Relaxed structures from a DFT study of these cases:
- tetrakis(dimethylamido)hafnium adsorbed on a full inhibitor layer of 2,2,6,6-tetramethyl-3,5-heptanedione (enol) (bound by Hthd + OH* → C11H19O2* + H2O; 1.7 per nm²) on amorphous HfO2 with 6.7 OH per nm²
- the reaction Hf(NMe2)4 → HfC8H24N4(H)* (in which the surface's O-H bond parts, with what it took from the surface in brackets; Hf(NMe2)4 = tetrakis(dimethylamido)hafnium) at a full inhibitor layer of 2,2,6,6-tetramethyl-3,5-heptanedione (enol) (bound by Hthd + OH* → C11H19O2* + H2O; 1.7 per nm²) on amorphous HfO2 with 6.7 OH per nm²
- the reaction O-H* + Hf(NMe2)4 → O-Hf(NMe2)3* + HNMe2 (Hf(NMe2)4 = tetrakis(dimethylamido)hafnium) at a full inhibitor layer of 2,2,6,6-tetramethyl-3,5-heptanedione (enol) (bound by Hthd + OH* → C11H19O2* + H2O; 1.7 per nm²) on amorphous HfO2 with 6.7 OH per nm²
- tetrakis(dimethylamido)hafnium adsorbed on a full inhibitor layer of 2,2,6,6-tetramethyl-3,5-heptanedione (enol) (bound by Hthd + OH* → C11H19O2* + H2O; 1.7 per nm²), less one molecule per cell, on amorphous HfO2 with 6.7 OH per nm²
- the reaction Hf(NMe2)4 → HfC8H24N4(H)* (in which the surface's O-H bond parts, with what it took from the surface in brackets; Hf(NMe2)4 = tetrakis(dimethylamido)hafnium) at a full inhibitor layer of 2,2,6,6-tetramethyl-3,5-heptanedione (enol) (bound by Hthd + OH* → C11H19O2* + H2O; 1.7 per nm²), less one molecule per cell, on amorphous HfO2 with 6.7 OH per nm²
- the reaction Hf(NMe2)4 → Hf(NMe2)4* (between the inhibitors; Hf(NMe2)4 = tetrakis(dimethylamido)hafnium) at a full inhibitor layer of 2,2,6,6-tetramethyl-3,5-heptanedione (enol) (bound by Hthd + OH* → C11H19O2* + H2O; 1.7 per nm²), less one molecule per cell, on amorphous HfO2 with 6.7 OH per nm²
- the reaction O-H* + Hf(NMe2)4 → O-Hf(NMe2)3* + HNMe2 (Hf(NMe2)4 = tetrakis(dimethylamido)hafnium) at a full inhibitor layer of 2,2,6,6-tetramethyl-3,5-heptanedione (enol) (bound by Hthd + OH* → C11H19O2* + H2O; 1.7 per nm²), less one molecule per cell, on amorphous HfO2 with 6.7 OH per nm²
- the reaction [C11H19O2]* + Hf(NMe2)4 → NMe2* + [C11H19O2]Hf(NMe2)3* (Hf(NMe2)4 = tetrakis(dimethylamido)hafnium) at a full inhibitor layer of 2,2,6,6-tetramethyl-3,5-heptanedione (enol) (bound by Hthd + OH* → C11H19O2* + H2O; 1.7 per nm²), less one molecule per cell, on amorphous HfO2 with 6.7 OH per nm²

They can include metastable forms and reference structures, such as a clean host or a free molecule. Learned potentials proposed many of the starting structures, and made any amorphous part.

A slab (C22H50Hf28O65), relaxed in r2SCAN+rVV10 with the first 49 atoms held:
165
Lattice="11.0452 0 0 -0.3012 10.8186 0 0 0 30" pbc="T T F"
H 3.936 6.808 6
O 4.147 7.473 6.655
H 0.503 1.544 7.021
H 2.618 3.776 7.005
O 1.034 0.885 7.479
O 1.971 3.436 7.627
H 6.892 8.544 7.691
O 1.544 9.102 7.87
O 9.528 8.735 8.066
Hf 3.057 7.979 8.209
H 4.377 10.627 8.22
O 2.018 6.307 8.3
O 4.565 9.685 8.312
O 6.901 8.257 8.61
Hf -0.088 9.996 8.559
O 10.165 4.413 8.75
Hf 2.333 1.742 8.914
O 4.261 1.958 8.916
Hf 1.026 4.792 8.981
H 6.879 6.044 8.958
O 9.872 0.572 9.287
O 6.962 5.309 9.578
O 7.571 2.533 9.751
Hf 8.725 8.243 9.782
O 1.72 0.124 9.932
Hf 5.617 9.168 10.042
O 1.548 3.061 10.13
Hf 8.717 4.309 10.109
O 3.958 7.954 10.117
Hf 5.618 2.347 10.356
O 9.403 6.454 10.389
O 10.53 9.066 10.431
O 5.564 0.263 10.567
Hf 8.797 1.012 10.78
O 7.66 9.826 10.836
O 0.983 5.385 10.872
O 5.046 4.194 10.951
O 6.887 7.56 10.973
O 9.74 2.813 11.216
Hf 6.206 5.764 11.69
O 1.466 8.172 11.661
Hf 0.733 10.249 11.7
Hf -0.152 6.857 11.828
Hf 0.517 3.438 11.92
O 7.726 4.499 11.956
O 4.279 2.079 12.061
O 6.846 1.814 12.203
Hf 3.387 7.977 12.179
O 5.192 9.052 12.168
O 9.951 0.187 12.256
O 1.005 1.492 12.359
O 4.176 6.144 12.363
O 10.259 5.047 12.573
O 2.782 10.17 12.568
Hf 5.186 0.318 12.667
Hf 4.025 3.953 12.794
O 9.406 8.117 12.805
Hf 7.366 8.705 12.775
O 2.039 4.131 13.153
O 6.799 6.866 13.46
Hf 7.397 3.152 13.623
O 5.769 4.382 13.63
O 6.676 10.443 13.619
O 0.438 9.901 13.72
O 0.414 6.83 13.9
Hf 10.706 1.06 13.974
O 10.952 3.141 14.129
O 3 8.102 14.282
O 8.789 1.761 14.421
O 4.392 0.163 14.535
Hf 10.239 5.115 14.548
O 3.772 2.799 14.569
Hf 10.138 8.617 14.736
Hf 2.243 10.088 14.727
O 8.266 4.725 14.862
O 7.897 8.675 14.895
O 6.408 1.953 14.998
Hf 1.848 3.298 15.036
O 1.464 1.226 15.1
H 5.525 5.332 15.098
Hf 7.798 0.192 15.338
O 3.229 5.235 15.35
O 9.574 10.503 15.297
Hf 7.53 6.669 15.36
Hf 1.857 6.815 15.369
O 9.559 6.81 15.576
O 0.749 4.937 15.805
Hf 4.637 1.626 15.948
O 0.956 8.618 15.867
O 5.723 5.776 15.975
O 3.303 0.03 16.697
O 6.154 0.306 16.727
O 2.91 3.063 16.931
H 6.305 3.493 16.92
H 9.728 1.527 17.047
Hf 4.106 5.038 17.114
O 5.384 3.327 17.154
H 2.565 0.234 17.279
O 8.001 10.056 17.302
H 0.283 10.814 17.297
O 2.547 6.545 17.357
O 7.628 7.174 17.419
H 5.744 10.412 17.361
H 8.431 4.575 17.56
H 2.545 2.905 17.809
H 10.753 5.659 17.909
C 9.536 1.482 18.122
H 2.379 7.122 18.103
C 8.912 9.8 18.123
H 8.468 1.64 18.295
C 8.559 7.306 18.28
H 5.911 8.678 18.341
H 3.331 8.994 18.431
C 0.152 10.796 18.38
O 4.885 6.498 18.545
H 10.082 2.309 18.581
C 8.165 4.837 18.589
H 7.092 5.027 18.631
C 9.208 8.502 18.589
C 10.015 0.158 18.714
H 1.025 0.795 18.831
H 0.55 9.851 18.752
C 10.454 5.778 18.952
O 3.448 4.274 19.073
C 8.949 6.051 19.085
H 8.389 3.976 19.221
H 9.987 8.432 19.334
H 0.011 6.579 19.389
C 5.862 8.954 19.393
H 10.7 4.852 19.482
C 3.374 9.034 19.522
H 5.829 10.043 19.492
C 4.484 6.864 19.698
H 3.392 10.092 19.801
H 2.468 8.591 19.947
H 6.787 8.609 19.855
H 2.785 2.046 20.048
H 1.27 2.962 20.018
C 4.642 8.344 20.067
C 9.806 0.194 20.236
C 3.374 4.739 20.25
H 8.743 0.26 20.482
C 3.817 6.017 20.593
C 8.589 6.277 20.563
H 10.307 1.071 20.653
C 2.09 2.626 20.657
H 7.513 6.429 20.682
H 9.912 10.126 20.725
H 9.107 7.142 20.981
H 8.87 5.395 21.146
C 2.79 3.811 21.319
H 1.676 1.965 21.422
H 4.701 2.786 21.535
H 0.984 4.991 21.627
H 3.623 6.374 21.59
C 4.728 8.584 21.577
H 4.954 9.638 21.753
H 5.525 7.99 22.031
H 3.792 8.363 22.092
C 3.97 3.299 22.163
C 1.79 4.549 22.216
H 4.475 4.12 22.674
H 2.263 5.341 22.796
H 3.608 2.593 22.915
H 1.347 3.843 22.922

A slab (C19H56Hf29N4O64), relaxed in r2SCAN+rVV10 with the first 49 atoms held:
172
Lattice="11.0452 0 0 -0.3012 10.8186 0 0 0 30" pbc="T T F"
H 3.936 6.808 6
O 4.147 7.473 6.655
H 0.503 1.544 7.021
H 2.618 3.776 7.005
O 1.034 0.885 7.479
O 1.971 3.436 7.627
H 6.892 8.544 7.691
O 1.544 9.102 7.87
O 9.528 8.735 8.066
Hf 3.057 7.979 8.209
H 4.377 10.627 8.22
O 2.018 6.307 8.3
O 4.565 9.685 8.312
O 6.901 8.257 8.61
Hf -0.088 9.996 8.559
O 10.165 4.413 8.75
Hf 2.333 1.742 8.914
O 4.261 1.958 8.916
Hf 1.026 4.792 8.981
H 6.879 6.044 8.958
O 9.872 0.572 9.287
O 6.962 5.309 9.578
O 7.571 2.533 9.751
Hf 8.725 8.243 9.782
O 1.72 0.124 9.932
Hf 5.617 9.168 10.042
O 1.548 3.061 10.13
Hf 8.717 4.309 10.109
O 3.958 7.954 10.117
Hf 5.618 2.347 10.356
O 9.403 6.454 10.389
O 10.53 9.066 10.431
O 5.564 0.263 10.567
Hf 8.797 1.012 10.78
O 7.66 9.826 10.836
O 0.983 5.385 10.872
O 5.046 4.194 10.951
O 6.887 7.56 10.973
O 9.74 2.813 11.216
Hf 6.206 5.764 11.69
O 1.466 8.172 11.661
Hf 0.733 10.249 11.7
Hf -0.152 6.857 11.828
Hf 0.517 3.438 11.92
O 7.726 4.499 11.956
O 4.279 2.079 12.061
O 6.846 1.814 12.203
Hf 3.387 7.977 12.179
O 5.192 9.052 12.168
O 9.965 0.179 12.266
O 1.001 1.497 12.36
O 4.178 6.135 12.356
Hf 5.157 0.308 12.644
O 10.294 5.048 12.621
O 2.78 10.185 12.569
Hf 7.391 8.712 12.735
Hf 4.041 3.941 12.805
O 9.422 8.1 12.794
O 2.063 4.078 13.154
O 6.763 6.911 13.463
O 6.694 10.474 13.48
Hf 7.451 3.168 13.606
O 5.795 4.363 13.613
O 0.439 9.907 13.737
O 0.399 6.867 13.95
Hf 10.765 1.066 14
O -0.049 3.153 14.21
O 2.997 8.089 14.249
O 8.84 1.763 14.294
O 4.458 0.079 14.548
O 3.847 2.751 14.622
Hf 10.247 5.15 14.613
O 8.293 4.715 14.843
Hf 10.145 8.618 14.754
O 7.959 8.791 14.814
Hf 2.251 10.087 14.756
O 6.486 1.921 15.019
H 5.716 5.018 15.024
Hf 7.854 0.179 15.146
O 1.542 1.21 15.085
Hf 1.89 3.318 15.07
O 3.218 5.163 15.309
Hf 7.447 6.748 15.361
Hf 1.92 6.831 15.401
O 9.598 10.546 15.412
O 9.485 6.857 15.64
Hf 4.731 1.536 15.94
O 0.785 4.992 15.869
O 5.838 5.488 15.917
O 0.992 8.625 15.892
O 6.433 0.033 16.659
O 3.071 10.792 16.709
O 2.952 3.005 16.95
O 6.753 7.804 16.927
H 5.973 9.935 16.943
H 8.6 2.705 17.037
Hf 4.188 4.912 17.04
H 6.342 3.336 17.086
O 5.41 3.15 17.245
O 3.103 6.809 17.178
H 2.671 0.169 17.338
H 10.79 1.578 17.277
H 6.228 7.266 17.533
H 2.53 2.927 17.813
H 9.184 4.124 17.91
H 3.103 7.444 17.897
C 8.741 3.124 18.05
H 0.339 3.044 18.093
H 9.749 10.234 18.2
C 10.872 2.081 18.254
H 7.76 3.251 18.515
O 5.478 5.855 18.556
H 7.921 6.477 18.743
H 0.471 1.453 18.882
N 9.572 2.274 18.871
O 3.129 4.634 18.89
H 9.36 8.658 18.895
H 6.96 0.377 18.972
H 0.684 5.011 19.025
H -0.035 9.294 19.008
C 9.945 9.576 19.049
H 5.721 1.596 19.245
H 6.491 8.527 19.222
C 6.329 0.827 19.744
C 5.381 6.119 19.8
C 7.875 6.204 19.797
H 7.929 5.116 19.876
H 0.676 6.515 19.95
C 3.127 5.185 20.042
C 0.671 5.424 20.034
H 5.649 0.046 20.115
H 1.863 2.891 20.118
H 8.752 6.624 20.292
C 6.49 8.257 20.28
N 9.61 10.227 20.303
H 10.787 5.123 20.52
C 4.207 5.91 20.535
C 6.607 6.734 20.469
Hf 9.151 1.279 20.61
H 5.574 8.632 20.742
H 7.337 8.764 20.748
N 7.128 1.4 20.811
C 1.872 4.932 20.861
C 1.783 3.413 21.071
H 5.678 2.804 21.434
H 9.408 8.401 21.366
C 9.892 9.385 21.445
H 0.825 3.143 21.516
H 4.173 6.256 21.553
H -0.073 9.202 21.567
H 2.589 3.062 21.721
H 8.771 3.853 21.71
C 6.293 1.981 21.834
C 6.671 6.411 21.966
H 6.612 5.335 22.147
H 1.973 6.721 22.1
C 1.879 5.639 22.214
H 5.595 1.238 22.253
N 9.844 2.147 22.334
H 7.622 6.772 22.365
H 9.529 9.843 22.374
H 5.878 6.901 22.534
C 9.376 3.501 22.554
H 6.894 2.373 22.656
H 10.208 4.211 22.677
H 0.938 5.442 22.731
H 2.688 5.282 22.855
H 0.032 0.702 23.227
C 10.663 1.69 23.432
H 8.75 3.579 23.457
H 0.466 2.369 23.616
H 10.092 1.633 24.371

A slab (C19H56Hf29N4O64), relaxed in r2SCAN+rVV10 with the first 49 atoms held:
172
Lattice="11.0452 0 0 -0.3012 10.8186 0 0 0 30" pbc="T T F"
H 3.936 6.808 6
O 4.147 7.473 6.655
H 0.503 1.544 7.021
H 2.618 3.776 7.005
O 1.034 0.885 7.479
O 1.971 3.436 7.627
H 6.892 8.544 7.691
O 1.544 9.102 7.87
O 9.528 8.735 8.066
Hf 3.057 7.979 8.209
H 4.377 10.627 8.22
O 2.018 6.307 8.3
O 4.565 9.685 8.312
O 6.901 8.257 8.61
Hf -0.088 9.996 8.559
O 10.165 4.413 8.75
Hf 2.333 1.742 8.914
O 4.261 1.958 8.916
Hf 1.026 4.792 8.981
H 6.879 6.044 8.958
O 9.872 0.572 9.287
O 6.962 5.309 9.578
O 7.571 2.533 9.751
Hf 8.725 8.243 9.782
O 1.72 0.124 9.932
Hf 5.617 9.168 10.042
O 1.548 3.061 10.13
Hf 8.717 4.309 10.109
O 3.958 7.954 10.117
Hf 5.618 2.347 10.356
O 9.403 6.454 10.389
O 10.53 9.066 10.431
O 5.564 0.263 10.567
Hf 8.797 1.012 10.78
O 7.66 9.826 10.836
O 0.983 5.385 10.872
O 5.046 4.194 10.951
O 6.887 7.56 10.973
O 9.74 2.813 11.216
Hf 6.206 5.764 11.69
O 1.466 8.172 11.661
Hf 0.733 10.249 11.7
Hf -0.152 6.857 11.828
Hf 0.517 3.438 11.92
O 7.726 4.499 11.956
O 4.279 2.079 12.061
O 6.846 1.814 12.203
Hf 3.387 7.977 12.179
O 5.192 9.052 12.168
O 9.965 0.179 12.266
O 1 1.496 12.363
O 4.178 6.134 12.359
Hf 5.156 0.307 12.644
O 10.294 5.047 12.62
O 2.78 10.192 12.568
Hf 7.387 8.709 12.741
Hf 4.043 3.94 12.808
O 9.418 8.102 12.796
O 2.065 4.072 13.146
O 6.76 6.907 13.466
O 6.693 10.472 13.489
Hf 7.454 3.164 13.607
O 5.798 4.356 13.615
O 0.438 9.906 13.738
O 0.401 6.87 13.94
Hf 10.761 1.063 14
O -0.051 3.152 14.209
O 2.998 8.102 14.234
O 8.838 1.756 14.3
O 4.462 0.077 14.551
O 3.849 2.749 14.635
Hf 10.252 5.152 14.611
O 8.299 4.71 14.847
Hf 10.142 8.616 14.753
O 7.95 8.782 14.826
Hf 2.251 10.096 14.757
O 6.488 1.918 15.029
H 5.727 4.996 15.033
O 1.538 1.208 15.088
Hf 1.889 3.318 15.063
Hf 7.853 0.175 15.158
O 3.209 5.155 15.28
Hf 7.451 6.731 15.367
Hf 1.935 6.842 15.378
O 9.596 10.54 15.413
O 9.49 6.853 15.635
Hf 4.74 1.532 15.949
O 0.789 4.997 15.868
O 5.844 5.466 15.926
O 0.996 8.624 15.889
O 6.444 0.056 16.699
O 3.084 10.783 16.711
O 2.917 3.013 16.953
Hf 4.161 4.904 17.018
O 6.789 7.746 16.972
H 5.98 9.969 17.01
O 3.238 6.899 17.053
H 6.311 3.323 17.216
O 5.367 3.135 17.289
H 2.704 0.154 17.364
H 8.146 1.964 17.563
H 6.243 7.205 17.554
H 0.658 0.867 17.711
H 3.283 7.56 17.748
H 2.461 2.957 17.801
H 9.682 2.612 18.171
H 0.63 6.35 18.179
H 8.2 3.556 18.347
H 10.304 0.035 18.37
C 8.611 2.533 18.386
C 0.325 0.231 18.549
H 0.537 10.079 18.454
O 5.373 5.791 18.603
O 2.886 4.825 18.745
H 7.803 6.519 18.981
H 0.609 4.062 19.137
H 1.174 7.751 19.127
H 6.467 1.123 19.193
C 0.648 6.794 19.176
H 6.38 8.596 19.222
H 2.419 1.75 19.432
H 10.661 6.989 19.476
N 8.376 1.908 19.669
C 2.735 5.64 19.717
N 0.54 0.848 19.848
C 5.111 6.274 19.753
C 6.962 1.747 19.95
H 6.439 2.715 19.966
C 7.598 6.229 20.012
H 2.504 0.112 20.094
C 1.934 1.054 20.139
C 0.554 4.496 20.136
H 7.566 5.138 20.066
C 1.301 5.831 20.191
C 3.808 6.339 20.274
C 6.308 8.37 20.288
H 10.547 4.654 20.381
C 6.295 6.846 20.53
H 8.427 6.574 20.633
H 5.409 8.841 20.692
H 7.179 8.817 20.775
Hf 9.859 1.189 20.864
H 6.818 1.269 20.925
H 0.96 3.779 20.853
H 10.515 9.036 20.998
H 2.066 1.479 21.137
H 3.65 6.894 21.184
C 1.206 6.423 21.595
H 1.627 7.429 21.645
H 9.188 8.177 21.796
H 0.156 6.497 21.884
C 9.841 9.062 21.857
N 9.082 10.291 21.878
H 8.626 3.951 21.963
C 6.169 6.558 22.031
H 6.085 5.485 22.221
H 1.716 5.793 22.329
N 10.067 2.501 22.398
H 7.063 6.924 22.542
H 5.308 7.054 22.48
C 9.362 3.714 22.733
H 10.046 4.574 22.822
H 10.45 8.938 22.769
H 7.402 9.543 22.94
C 8.171 10.328 23.003
H 7.954 0.472 23.056
H 0.479 1.188 23.161
C 0.008 2.15 23.398
H 0.811 2.901 23.469
H 8.835 3.624 23.696
H 8.7 10.187 23.959
H 10.606 2.052 24.4

A slab (C19H56Hf29N4O64), relaxed in r2SCAN+rVV10 with the first 49 atoms held:
172
Lattice="11.0452 0 0 -0.3012 10.8186 0 0 0 30" pbc="T T F"
H 3.936 6.808 6
O 4.147 7.473 6.655
H 0.503 1.544 7.021
H 2.618 3.776 7.005
O 1.034 0.885 7.479
O 1.971 3.436 7.627
H 6.892 8.544 7.691
O 1.544 9.102 7.87
O 9.528 8.735 8.066
Hf 3.057 7.979 8.209
H 4.377 10.627 8.22
O 2.018 6.307 8.3
O 4.565 9.685 8.312
O 6.901 8.257 8.61
Hf -0.088 9.996 8.559
O 10.165 4.413 8.75
Hf 2.333 1.742 8.914
O 4.261 1.958 8.916
Hf 1.026 4.792 8.981
H 6.879 6.044 8.958
O 9.872 0.572 9.287
O 6.962 5.309 9.578
O 7.571 2.533 9.751
Hf 8.725 8.243 9.782
O 1.72 0.124 9.932
Hf 5.617 9.168 10.042
O 1.548 3.061 10.13
Hf 8.717 4.309 10.109
O 3.958 7.954 10.117
Hf 5.618 2.347 10.356
O 9.403 6.454 10.389
O 10.53 9.066 10.431
O 5.564 0.263 10.567
Hf 8.797 1.012 10.78
O 7.66 9.826 10.836
O 0.983 5.385 10.872
O 5.046 4.194 10.951
O 6.887 7.56 10.973
O 9.74 2.813 11.216
Hf 6.206 5.764 11.69
O 1.466 8.172 11.661
Hf 0.733 10.249 11.7
Hf -0.152 6.857 11.828
Hf 0.517 3.438 11.92
O 7.726 4.499 11.956
O 4.279 2.079 12.061
O 6.846 1.814 12.203
Hf 3.387 7.977 12.179
O 5.192 9.052 12.168
O 9.971 0.179 12.258
O 1.005 1.498 12.362
O 4.177 6.134 12.36
Hf 5.152 0.307 12.645
O 10.294 5.047 12.621
O 2.784 10.189 12.567
Hf 7.382 8.712 12.741
Hf 4.042 3.939 12.81
O 9.414 8.101 12.793
O 2.064 4.073 13.154
O 6.759 6.906 13.466
O 6.689 10.475 13.492
Hf 7.451 3.167 13.608
O 5.795 4.36 13.617
O 0.443 9.903 13.734
O 0.397 6.869 13.942
Hf 10.761 1.065 13.993
O -0.051 3.154 14.211
O 2.998 8.098 14.237
O 8.836 1.76 14.297
O 4.455 0.086 14.552
O 3.849 2.751 14.637
Hf 10.248 5.151 14.613
Hf 10.139 8.612 14.743
O 8.295 4.713 14.845
O 7.945 8.78 14.825
Hf 2.249 10.093 14.758
O 6.489 1.927 15.037
H 5.724 4.992 15.043
O 1.532 1.207 15.094
Hf 1.889 3.315 15.07
Hf 7.848 0.183 15.159
O 3.21 5.15 15.301
Hf 7.44 6.739 15.367
Hf 1.933 6.837 15.382
O 9.592 10.533 15.369
O 9.48 6.855 15.639
O 0.786 4.998 15.868
O 5.842 5.462 15.936
O 0.992 8.619 15.889
Hf 4.737 1.532 15.958
O 6.414 0.054 16.686
O 3.077 10.775 16.711
O 6.728 7.787 16.937
O 2.933 2.998 16.963
Hf 4.165 4.899 17.036
H 5.936 9.962 16.974
O 3.209 6.885 17.078
H 6.323 3.327 17.204
H 10.365 1.29 17.349
O 5.384 3.134 17.307
H 2.697 0.129 17.369
H 6.175 7.255 17.521
H 8.599 1.365 17.589
H 2.489 2.91 17.814
H 3.24 7.545 17.775
H 10.125 9.577 17.837
H 8.352 9.621 17.942
C 9.576 1.36 18.111
H 0.735 6.851 18.387
C 9.28 9.78 18.51
H 9.663 2.339 18.603
O 5.376 5.822 18.613
H 0.488 4.4 18.782
O 2.906 4.8 18.778
H 7.748 6.922 18.925
H 1.386 1.072 19.014
N 9.656 0.29 19.082
H 9.292 9.033 19.309
H 6.162 8.811 19.361
C 0.749 7.028 19.464
C 2.738 5.626 19.736
C 5.098 6.335 19.746
H 1.334 7.931 19.662
H 10.765 7.208 19.783
H 2.496 2.147 19.906
C 0.452 4.588 19.856
H 7.69 5.443 19.896
C 7.601 6.53 19.932
C 1.914 1.21 19.964
H 2.647 0.392 20.067
H 10.458 4.78 20.132
C 1.303 5.805 20.224
C 3.794 6.373 20.268
H 7.286 1.602 20.367
H 7.249 3.365 20.433
H 0.776 3.688 20.385
C 6.134 8.496 20.407
C 6.257 6.965 20.522
H 8.402 6.916 20.568
H 5.21 8.861 20.862
H 6.98 8.968 20.917
Hf 10.001 0.869 20.982
C 7.471 2.462 21.022
N 0.968 1.233 21.056
H 3.619 6.952 21.161
N 8.833 2.45 21.523
H -0.124 9.075 21.527
C 1.223 6.059 21.732
H 6.735 2.417 21.84
H 8.934 4.534 21.897
H 0.174 6.105 22.032
C 6.2 6.543 21.997
H 1.684 7.006 22.018
H 6.226 5.455 22.095
H 9.587 8.083 22.133
C 1.617 1.485 22.324
H 1.703 5.257 22.296
C 10.159 9.009 22.31
N 9.308 10.179 22.3
H 2.095 2.478 22.353
C 9.106 3.567 22.395
H 2.399 0.742 22.541
H 5.306 6.91 22.501
H 7.069 6.95 22.52
H 10.147 3.552 22.728
H 0.892 1.445 23.146
H 7.991 0.209 23.325
H 8.464 3.551 23.291
H 10.682 8.884 23.272
H 7.662 9.256 23.26
C 8.319 10.135 23.354
H 8.786 10.081 24.35

A slab (C11H32Hf28O64), relaxed in r2SCAN+rVV10 with the first 49 atoms held:
135
Lattice="11.0452 0 0 -0.3012 10.8186 0 0 0 30" pbc="T T F"
H 3.936 6.808 6
O 4.147 7.473 6.655
H 0.503 1.544 7.021
H 2.618 3.776 7.005
O 1.034 0.885 7.479
O 1.971 3.436 7.627
H 6.892 8.544 7.691
O 1.544 9.102 7.87
O 9.528 8.735 8.066
Hf 3.057 7.979 8.209
H 4.377 10.627 8.22
O 2.018 6.307 8.3
O 4.565 9.685 8.312
O 6.901 8.257 8.61
Hf -0.088 9.996 8.559
O 10.165 4.413 8.75
Hf 2.333 1.742 8.914
O 4.261 1.958 8.916
Hf 1.026 4.792 8.981
H 6.879 6.044 8.958
O 9.872 0.572 9.287
O 6.962 5.309 9.578
O 7.571 2.533 9.751
Hf 8.725 8.243 9.782
O 1.72 0.124 9.932
Hf 5.617 9.168 10.042
O 1.548 3.061 10.13
Hf 8.717 4.309 10.109
O 3.958 7.954 10.117
Hf 5.618 2.347 10.356
O 9.403 6.454 10.389
O 10.53 9.066 10.431
O 5.564 0.263 10.567
Hf 8.797 1.012 10.78
O 7.66 9.826 10.836
O 0.983 5.385 10.872
O 5.046 4.194 10.951
O 6.887 7.56 10.973
O 9.74 2.813 11.216
Hf 6.206 5.764 11.69
O 1.466 8.172 11.661
Hf 0.733 10.249 11.7
Hf -0.152 6.857 11.828
Hf 0.517 3.438 11.92
O 7.726 4.499 11.956
O 4.279 2.079 12.061
O 6.846 1.814 12.203
Hf 3.387 7.977 12.179
O 5.192 9.052 12.168
O 9.967 0.179 12.262
O 1.002 1.496 12.36
O 4.177 6.135 12.358
Hf 5.155 0.307 12.646
O 10.291 5.047 12.617
O 2.783 10.189 12.571
Hf 7.384 8.708 12.742
Hf 4.044 3.941 12.807
O 9.416 8.102 12.797
O 2.065 4.076 13.149
O 6.759 6.906 13.468
O 6.692 10.472 13.489
Hf 7.449 3.166 13.607
O 5.796 4.363 13.617
O 0.439 9.905 13.735
O 0.4 6.865 13.939
Hf 10.759 1.062 13.997
O -0.051 3.15 14.201
O 3.001 8.094 14.24
O 8.836 1.76 14.301
O 4.463 0.08 14.555
O 3.85 2.75 14.624
Hf 10.249 5.149 14.607
O 8.295 4.712 14.85
Hf 10.14 8.618 14.752
O 7.944 8.78 14.829
Hf 2.251 10.093 14.756
O 6.483 1.925 15.024
H 5.715 5.007 15.049
O 1.537 1.206 15.084
Hf 1.89 3.311 15.06
Hf 7.848 0.18 15.157
O 3.212 5.152 15.302
Hf 7.452 6.734 15.372
Hf 1.925 6.838 15.381
O 9.59 10.539 15.399
O 9.492 6.852 15.631
O 0.787 4.987 15.861
O 5.834 5.478 15.94
O 0.994 8.621 15.883
Hf 4.735 1.54 15.951
O 6.444 0.081 16.703
O 3.073 10.784 16.707
O 2.948 2.979 16.94
Hf 4.158 4.904 17.036
O 6.806 7.738 16.99
H 5.979 10.002 17.031
O 3.153 6.856 17.113
H 6.327 3.342 17.184
H 2.678 0.157 17.341
O 5.389 3.148 17.292
H 6.253 7.205 17.575
H 2.517 2.918 17.8
H 3.172 7.502 17.822
H 0.509 5.862 18.307
O 5.314 5.865 18.644
O 2.894 4.703 18.776
H 7.692 6.697 19.101
H 6.197 8.708 19.185
H 0.706 3.613 19.341
C 0.454 6.301 19.305
H 0.811 7.332 19.253
H 10.452 6.321 19.613
C 2.697 5.463 19.782
C 5.005 6.325 19.792
C 7.484 6.489 20.15
C 6.026 8.528 20.248
C 0.723 4.041 20.344
H 7.553 5.411 20.311
C 1.272 5.472 20.318
C 3.706 6.259 20.324
H 5.053 8.938 20.529
C 6.115 7.025 20.577
H 10.744 4.051 20.722
H 8.256 6.976 20.75
H 6.797 9.065 20.807
H 1.321 3.394 20.99
H 3.511 6.779 21.246
C 1.151 6.093 21.708
H 1.443 7.145 21.71
H 0.11 6.044 22.034
C 5.953 6.827 22.089
H 5.901 5.767 22.348
H 1.76 5.561 22.442
H 5.064 7.32 22.483
H 6.816 7.26 22.598
